Relaxed surfaces of Ca3AsP (P21/c)

Miller indices refer to the conventional cell with roughly a = 8.4 Å, b = 7.9 Å, c = 8.2 Å, beta = 98.5°. A slab's termination, or an adsorbate's site, needn't be the most stable one. Unless it was free, the lattice is the bulk crystal's, which may come from another functional.

A (311) slab (20 As, 60 Ca and 20 P atoms), relaxed in r2SCAN+rVV10 with the first 38 atoms held:
100
Lattice="11.2945 0 0 4.333 19.6026 0 0 0 27.2702" pbc="T T F"
P 10.953 14.872 11.348
As 2.356 7.683 11.401
As 11.185 4.295 11.462
Ca 8.134 14.441 11.504
Ca 13.889 14.541 11.457
Ca 5.346 7.888 11.681
Ca 11.446 9.761 11.711
P 5.338 15.234 12.201
Ca 5.676 1.745 12.273
Ca 8.837 5.879 12.616
P 13.508 11.993 12.688
Ca 7.4 17.466 13.178
Ca 13.499 19.339 13.207
As 3.328 3.329 13.427
Ca 4.956 12.686 13.432
Ca 10.712 12.787 13.385
P 7.893 12.355 13.541
As 5.195 19.544 13.488
Ca 1.516 5.773 13.567
P 5.457 9.754 13.73
Ca 11.834 16.336 13.704
As 8.155 2.565 13.783
Ca 8.394 9.423 13.839
As 10.022 18.78 13.843
Ca 2.638 9.322 13.886
Ca 11.145 2.77 14.063
Ca 5.95 4.643 14.092
P 11.136 10.116 14.582
Ca 4.513 16.23 14.654
Ca 3.341 0.761 14.997
P 8.012 6.875 15.07
Ca 13.198 12.348 15.559
Ca 8.004 14.221 15.589
Ca 10.755 7.568 15.813
Ca 5.216 7.668 15.766
As 13.46 17.814 15.809
P 2.397 7.236 15.922
As 10.994 14.426 15.869
Ca 5.414 11.938 7.802
P 9.058 4.862 8.343
Ca 11.566 3.264 8.43
Ca 5.87 3.385 8.625
Ca 2.777 8.166 8.615
Ca 8.929 9.997 8.556
P 3.094 3.219 8.72
As 3.179 13.7 8.679
Ca 3.268 0.312 8.809
As 11.807 10.007 8.77
As 5.408 9.349 8.978
As 7.911 12.752 9.01
Ca 12.533 15.844 9.043
Ca 7.262 6.764 9.124
Ca 13.342 19.53 9.149
P 0.341 0.57 9.162
Ca 10.99 12.775 9.374
Ca 5.841 15.143 9.376
P 6.485 0.914 9.693
Ca 10.838 6.659 9.797
Ca 2.995 11.052 10.205
P 7.607 17.329 10.199
Ca 8.591 3.194 10.682
Ca 3.306 4.86 10.89
Ca 10.282 17.93 10.943
Ca 4.85 18.007 10.987
As 8.761 8.472 11.065
P 13.289 17.484 11.06
As 6.219 5.066 11.188
Ca 6.981 10.897 11.209
Ca 1.586 1.919 11.337
Ca 7.431 0.587 15.933
Ca 6.369 11.212 16.061
As 7.131 17.043 16.082
P 11.356 4.625 16.211
As 4.589 13.637 16.205
Ca 8.5 4.102 16.283
Ca 3.068 4.179 16.327
Ca 10.044 17.249 16.38
Ca 4.759 18.915 16.588
P 5.743 4.78 17.071
Ca 10.355 11.057 17.065
Ca 13.806 15.45 17.473
P 2.532 1.592 17.578
Ca 7.509 6.966 17.894
Ca 2.36 9.334 17.896
P 8.676 1.936 18.109
Ca 11.302 2.579 18.121
Ca 6.088 15.345 18.147
Ca 12.111 6.265 18.227
As 5.439 9.356 18.26
As 7.941 12.76 18.292
Ca 5.749 2.194 18.461
As 12.838 12.102 18.5
P 10.256 18.89 18.55
As 10.171 8.409 18.592
Ca 7.479 18.724 18.645
Ca 4.421 12.112 18.715
Ca 10.572 13.943 18.655
Ca 13.079 18.845 18.84
P 4.291 17.247 18.927
Ca 7.936 10.171 19.468

A (111) slab (12 As, 36 Ca and 12 P atoms), relaxed in r2SCAN+rVV10:
60
Lattice="11.2945 0 0 4.6358 10.5074 0 0 0 28.125" pbc="T T F"
Ca 8.435 0.612 7.706
P 3.195 2.325 8.312
Ca 5.708 7.002 8.4
As 14.838 8.982 8.449
Ca 1.535 0.015 8.459
Ca 5.865 2.927 8.692
P 8.894 3.048 8.739
Ca 11.754 3.325 8.717
As 8.163 8.294 9.143
Ca 11.246 8.431 9.322
Ca 9.123 5.564 9.889
P 6.698 0.572 10.194
As 12.073 5.808 10.223
Ca 3.851 0.379 10.582
Ca 9.65 0.445 10.605
Ca 2.98 3.842 10.734
As 5.652 5.249 10.669
P 0.985 1.478 10.935
Ca 3.273 7.242 10.995
Ca 7.496 3.051 11.648
Ca 7.312 7.583 11.935
Ca 11.496 3.444 12.691
P 13.83 9.22 12.792
As 9.055 5.313 12.92
Ca 11.721 6.785 12.985
Ca 11.019 10.231 13.042
Ca 5.294 10.201 13.151
P 8.204 9.943 13.351
As 2.681 4.828 13.68
Ca 5.672 5.111 13.745
Ca 3.648 2.032 14.38
As 6.638 2.315 14.445
P 5.752 7.707 14.774
Ca 8.662 7.449 14.974
Ca 8.893 0.357 15.14
Ca 14.231 7.419 15.083
As 11.559 1.829 15.205
P 11.42 8.43 15.333
Ca 9.118 3.699 15.434
Ca 6.644 10.067 16.19
Ca 1.824 4.091 16.477
Ca 10.682 10.408 17.13
P 8.335 5.665 17.19
Ca 6.339 3.301 17.391
As 3.667 1.894 17.456
Ca 10.964 6.698 17.52
Ca 5.469 6.764 17.543
As 8.541 1.335 17.902
P 13.916 6.571 17.931
Ca 11.491 1.579 18.236
Ca 14.003 9.219 18.803
As 5.793 9.356 18.982
Ca 8.86 3.818 19.408
P 11.72 4.095 19.386
Ca 3.455 4.216 19.433
Ca 3.612 0.141 19.725
Ca 7.785 7.128 19.666
As 10.411 8.669 19.676
P 6.125 4.818 19.813
Ca 12.179 6.53 20.419

A (001) slab (8 As, 24 Ca and 8 P atoms), relaxed in r2SCAN+rVV10:
40
Lattice="7.8786 0 0 0 8.3561 0 0 0 31.0867" pbc="T T F"
Ca 5.429 5.447 7.915
P 6.678 7.832 8.024
Ca 0.918 6.143 8.431
Ca 4.258 0.213 9.365
Ca 7.758 1.37 9.746
As 7.223 4.163 9.688
As 3.382 5.811 9.804
Ca 4.751 3.354 10.95
P 2.273 1.542 11.297
Ca 6.373 6.407 11.445
P 5.701 0.737 11.728
Ca 1.551 4.22 11.688
Ca 3.06 7.295 12.293
Ca 0.129 0.895 13.315
As 4.507 4.907 13.488
As 0.575 6.344 13.662
Ca 4.033 1.976 13.789
Ca 6.999 3.954 14.83
P 1.714 2.211 15.403
Ca 5.506 6.942 15.483
Ca 2.373 4.902 15.603
P 6.165 1.277 15.683
Ca 0.879 7.89 16.257
Ca 3.846 1.512 17.298
As 7.304 5.5 17.425
As 3.371 6.937 17.599
Ca 7.75 2.593 17.772
Ca 4.818 4.549 18.794
P 2.178 2.751 19.359
Ca 6.328 7.623 19.398
Ca 1.506 5.437 19.641
P 5.605 1.946 19.79
Ca 3.127 0.134 20.137
Ca 0.121 2.118 21.34
As 4.497 6.033 21.283
As 0.656 7.68 21.399
Ca 3.621 3.275 21.722
Ca 6.961 5.701 22.656
P 1.201 4.012 23.063
Ca 2.45 6.397 23.172

A (12-1) slab (16 As, 48 Ca and 16 P atoms), relaxed in r2SCAN+rVV10:
80
Lattice="10.7651 0 0 0.4024 14.7192 0 0 0 28.2394" pbc="T T F"
Ca 6.911 10.103 6.94
Ca 4.558 2.984 7.673
P 4.49 10.707 7.833
Ca 10.132 9.468 7.978
As 8.77 11.943 8.238
Ca 4.724 13.433 8.218
Ca 8.77 5.172 8.58
P 7.807 7.839 8.669
Ca 3.787 8.224 8.697
P 2.911 1.099 8.969
As 7.101 2.746 8.974
As 3.613 5.256 9.168
Ca 7.905 14.424 9.666
Ca 1.498 3.443 9.859
As 1.221 9.259 10.047
Ca 6.858 10.372 10.181
Ca 6.052 6.171 10.504
Ca 3.51 11.12 10.482
Ca 0.787 0.174 10.708
P 5.752 12.938 10.716
Ca 10.323 11.64 10.785
Ca 4.687 2.898 10.885
P 10.216 5.093 10.979
Ca 1.965 6.726 11.129
Ca 9.593 8.029 11.207
Ca 8.545 2.918 11.475
As 4.616 8.435 11.726
Ca 4.055 14.554 12.066
As 8.957 0.053 12.272
P 2.205 2.276 12.422
P 8.581 10.373 12.518
As 1.885 12.591 12.519
As 6.281 4.206 12.993
Ca 2.061 9.54 13.09
Ca 7.116 12.968 13.112
Ca 1.023 4.52 13.639
P 0.302 7.347 13.639
Ca 8.678 5.703 13.792
Ca 6.162 9.663 13.943
Ca 0.438 0.851 14.114
Ca 4.742 6.531 14.087
Ca 10.185 12.438 14.257
Ca 7.266 1.68 14.408
P 4.877 0.035 14.562
Ca 4.156 2.863 14.562
Ca 9.231 9.134 15.088
Ca 3.521 12.562 15.11
As 9.663 3.176 15.207
As 3.697 9.511 15.682
P 7.766 11.729 15.682
P 2.974 5.107 15.779
As 6.988 7.329 15.928
Ca 1.526 7.548 16.134
As 0.965 13.666 16.475
Ca 7.4 4.464 16.725
Ca 6.754 14.073 16.993
Ca 3.214 0.656 17.072
P 5.729 2.29 17.221
Ca 0.492 4.485 17.315
Ca 6.023 10.462 17.415
Ca 4.392 7.208 17.492
P 10.595 9.164 17.484
Ca 9.892 1.211 17.696
Ca 2.072 10.982 17.718
Ca 9.488 11.73 18.019
As 4.361 12.843 18.154
Ca 3.681 3.939 18.342
Ca 8.442 7.677 18.534
As 1.566 2.126 19.033
As 8.844 4.636 19.226
P 2.268 6.284 19.232
Ca 1.795 13.877 19.504
P 8.54 14.263 19.532
Ca 7.175 2.21 19.62
Ca 0.857 8.668 19.983
As 7.577 10.158 19.963
Ca 6.214 12.634 20.223
P 1.092 11.395 20.368
Ca 0.621 4.399 20.528
Ca 9.436 11.999 21.261

A (010) slab (8 As, 24 Ca and 8 P atoms), relaxed in r2SCAN+rVV10:
40
Lattice="8.0927 0 0 -1.2004 8.2694 0 0 0 30.6223" pbc="T T F"
Ca 1.672 0.416 7.905
As 2.362 3.159 8.345
Ca 4.842 1.791 8.464
Ca 4.488 5.506 9.048
P 2.667 7.589 9.192
Ca 0.708 5.361 9.256
P 6.745 7.451 9.589
As 6.065 3.383 10.501
Ca 0.588 2.223 10.625
Ca 5.909 0.397 11.387
Ca 1.273 7.733 11.684
As 1.347 4.816 12.138
Ca 6.685 5.865 12.119
Ca 3.849 3.254 12.44
P 0.111 0.398 13.088
P 4.14 0.641 13.614
Ca -0.354 3.074 13.841
As 5.347 4.823 14.503
Ca 2.541 5.828 14.624
Ca 5.149 7.762 15.18
Ca 1.743 0.507 15.442
Ca 4.351 2.441 15.998
As 1.545 3.447 16.12
Ca 7.246 5.196 16.782
P 2.753 7.628 17.009
P 6.781 7.871 17.534
Ca 3.043 5.016 18.183
Ca 0.207 2.404 18.503
As 5.545 3.453 18.484
Ca 5.619 0.536 18.938
Ca 0.983 7.872 19.235
Ca 6.304 6.047 19.998
As 0.828 4.886 20.121
P 0.147 0.818 21.033
P 4.225 0.68 21.431
Ca 6.184 2.909 21.367
Ca 2.405 2.764 21.575
Ca 2.05 6.478 22.159
As 4.53 5.11 22.278
Ca 5.221 7.853 22.717

A (010) slab (12 As, 36 Ca and 12 P atoms), relaxed in r2SCAN+rVV10:
60
Lattice="8.0927 0 0 -1.2004 8.2694 0 0 0 38.501" pbc="T T F"
Ca 1.548 0.422 7.864
As 2.226 3.169 8.282
Ca 4.707 1.823 8.482
Ca 4.348 5.492 9.112
P 2.56 7.603 9.129
Ca 0.603 5.385 9.204
P 6.652 7.438 9.592
Ca 0.505 2.254 10.587
As 5.935 3.372 10.575
Ca 5.864 0.408 11.378
Ca 1.199 7.75 11.623
As 1.303 4.826 12.074
Ca 6.614 5.864 12.142
Ca 3.756 3.193 12.594
P 0.085 0.418 13.073
P 4.122 0.546 13.598
Ca -0.373 3.085 13.811
Ca 2.532 5.923 14.492
As 5.324 4.802 14.62
Ca 5.207 7.748 15.216
Ca 1.762 0.497 15.415
As 1.617 3.437 15.982
Ca 4.423 2.319 16.083
Ca -0.734 5.155 16.825
P 2.844 7.788 17.015
P 6.883 7.806 17.527
Ca 3.289 5.147 17.755
Ca 0.364 2.292 18.417
As 5.661 3.444 18.605
Ca 5.76 0.506 19.158
Ca 1.132 7.764 19.343
As 1.231 4.826 19.896
Ca 6.528 5.977 20.084
Ca 3.604 3.123 20.746
P 0.009 0.464 20.974
P 4.048 0.481 21.486
Ca 7.626 3.114 21.676
Ca 2.47 5.95 22.418
As 5.276 4.832 22.519
Ca 5.131 7.772 23.086
Ca 1.685 0.521 23.285
As 1.569 3.467 23.881
Ca 4.36 2.346 24.009
Ca 7.265 5.185 24.69
P 2.77 7.723 24.903
P 6.807 7.851 25.428
Ca 3.136 5.076 25.907
Ca 0.278 2.406 26.359
As 5.589 3.443 26.427
Ca 5.693 0.52 26.878
Ca 1.028 7.862 27.123
As 0.957 4.898 27.926
Ca 6.387 6.015 27.914
P 0.24 0.831 28.909
Ca 6.289 2.884 29.297
P 4.332 0.667 29.372
Ca 2.545 2.778 29.389
Ca 2.185 6.446 30.019
As 4.666 5.1 30.219
Ca 5.344 7.848 30.637

A (21-1) slab (12 As, 36 Ca and 12 P atoms), relaxed in r2SCAN+rVV10 with the first 28 atoms held:
60
Lattice="11.2945 0 0 -0.5574 13.3285 0 0 0 28.6851" pbc="T T F"
As 2.582 2.648 12.078
P 10.035 9.801 12.179
Ca 10.887 2.49 12.387
As 7.409 3.309 12.601
As 10.847 5.499 12.581
Ca 7.369 6.318 12.796
P 7.663 12.336 13.004
As 4.379 6.16 13.104
P 1.984 11.737 13.71
Ca 3.539 8.953 13.838
Ca 4.921 11.983 13.957
Ca 10.46 12.07 14.026
Ca 4.787 3.305 14.074
Ca 10.86 8.056 14.17
Ca 1.9 5.18 14.515
Ca 7.973 9.93 14.611
Ca 2.3 1.165 14.659
Ca 7.839 1.252 14.728
Ca 9.221 4.282 14.847
P 10.776 1.498 14.975
As 8.381 7.075 15.581
P 5.097 0.899 15.681
Ca 5.391 6.917 15.889
As 1.913 7.736 16.104
As 5.351 9.926 16.084
Ca 1.873 10.746 16.298
P 2.725 3.435 16.507
As 10.178 10.587 16.607
Ca 3.11 10.194 8.744
As 1.279 12.276 9.28
Ca 1.365 1.723 9.388
As 9.863 1.734 9.716
P 2.003 7.804 9.738
P 7.594 7.205 10.155
Ca 8.738 4.459 10.342
Ca 10.419 7.634 10.457
Ca 9.994 12.316 10.501
Ca 4.771 7.626 10.561
Ca 7.538 0.938 11.134
Ca 2.151 5.441 11.221
Ca 7.316 9.942 11.163
P 4.517 10.511 11.22
Ca 1.427 10.134 11.407
Ca 2.921 13.109 11.443
Ca 9.839 0.127 17.242
Ca 0.039 3.101 17.278
P 8.243 2.724 17.465
Ca 5.444 3.293 17.522
Ca 10.609 7.795 17.464
Ca 5.222 12.297 17.551
Ca 7.989 5.61 18.124
Ca 2.766 0.919 18.184
Ca 2.341 5.601 18.228
Ca 4.022 8.777 18.343
P 5.166 6.03 18.53
P 10.757 5.431 18.947
As 2.897 11.502 18.969
Ca 0.101 11.512 19.297
As 0.187 0.959 19.405
Ca 9.65 3.042 19.941

A (21-1) slab (20 As, 60 Ca and 20 P atoms), relaxed in r2SCAN+rVV10 with the first 28 atoms held:
100
Lattice="11.2945 0 0 -0.5574 13.3285 0 0 0 35.69" pbc="T T F"
As 8.381 7.075 15.581
P 5.097 0.899 15.681
Ca 5.391 6.917 15.889
As 1.913 7.736 16.104
As 5.351 9.926 16.084
Ca 1.873 10.746 16.298
P 2.725 3.435 16.507
As 10.178 10.587 16.607
P 8.34 2.836 17.213
Ca 9.895 0.052 17.341
Ca -0.018 3.082 17.46
Ca 5.521 3.169 17.529
Ca 10.585 7.733 17.576
Ca 5.364 12.483 17.673
Ca 7.699 9.607 18.017
Ca 3.035 1.029 18.114
Ca 8.099 5.592 18.161
Ca 2.343 5.679 18.23
Ca 3.725 8.71 18.349
P 5.28 5.926 18.477
As 2.885 11.503 19.083
P 10.895 5.327 19.183
Ca -0.105 11.344 19.392
As 0.412 1.025 19.586
As 7.712 12.164 19.606
Ca 8.229 1.845 19.801
P 8.524 7.862 20.009
As 5.239 1.686 20.109
Ca 2.987 10.05 8.711
Ca 1.281 1.556 9.263
As 1.112 12.087 9.253
As 9.811 1.751 9.74
P 1.941 7.678 9.746
P 7.56 7.134 10.182
Ca 8.736 4.451 10.371
Ca 4.729 7.528 10.532
Ca 10.369 7.617 10.474
Ca 9.855 12.306 10.561
Ca 7.231 9.888 11.134
Ca 7.48 1.036 11.166
Ca 2.119 5.317 11.213
P 4.437 10.379 11.185
Ca 2.879 12.909 11.334
Ca 1.333 10.035 11.413
As 2.622 2.4 11.791
P 9.929 9.816 12.199
Ca 10.882 2.529 12.411
As 10.858 5.508 12.608
As 7.56 3.337 12.783
Ca 7.377 6.28 12.843
P 7.616 12.313 12.871
As 4.375 6.182 13.146
Ca 4.825 3.285 13.666
P 2.007 11.642 13.718
Ca 3.557 8.937 13.787
Ca 4.928 11.982 13.957
Ca 10.461 12.083 14.033
Ca 10.844 8.047 14.181
Ca 2.353 1.181 14.605
Ca 1.944 5.258 14.591
Ca 7.969 9.928 14.62
Ca 7.858 1.245 14.779
Ca 9.287 4.303 14.911
P 10.825 1.438 14.999
P 2.795 7.324 20.69
Ca 4.333 4.459 20.779
Ca 5.762 7.516 20.911
Ca 0.382 3.503 21.099
Ca -0.028 7.581 21.085
Ca 5.094 12.162 21.07
Ca 2.777 0.715 21.508
Ca 2.601 10.007 21.657
Ca 8.135 10.108 21.733
Ca 9.505 13.153 21.903
Ca 8.795 5.476 22.024
P -0.239 10.448 21.972
As 9.245 2.579 22.544
Ca 6.243 2.481 22.847
P 5.447 9.777 22.818
As 6.06 5.424 22.907
As 2.762 3.253 23.082
Ca 2.738 6.233 23.279
P 3.133 12.274 23.491
As 10.998 6.361 23.899
Ca 0.435 12.055 24.277
Ca 10.183 9.181 24.356
Ca 0.207 3.444 24.477
Ca 6.14 7.726 24.524
P 8.626 11.711 24.505
Ca 5.831 12.202 24.556
Ca 3.208 9.784 25.129
Ca 3.252 1.145 25.216
Ca 8.892 1.233 25.158
Ca 4.885 4.31 25.319
P 6.06 1.627 25.508
P 0.385 1.084 25.944
As 3.809 7.01 25.95
Ca 1.044 7.205 26.427
As 0.657 10.003 26.437
Ca 10.076 12.04 26.979
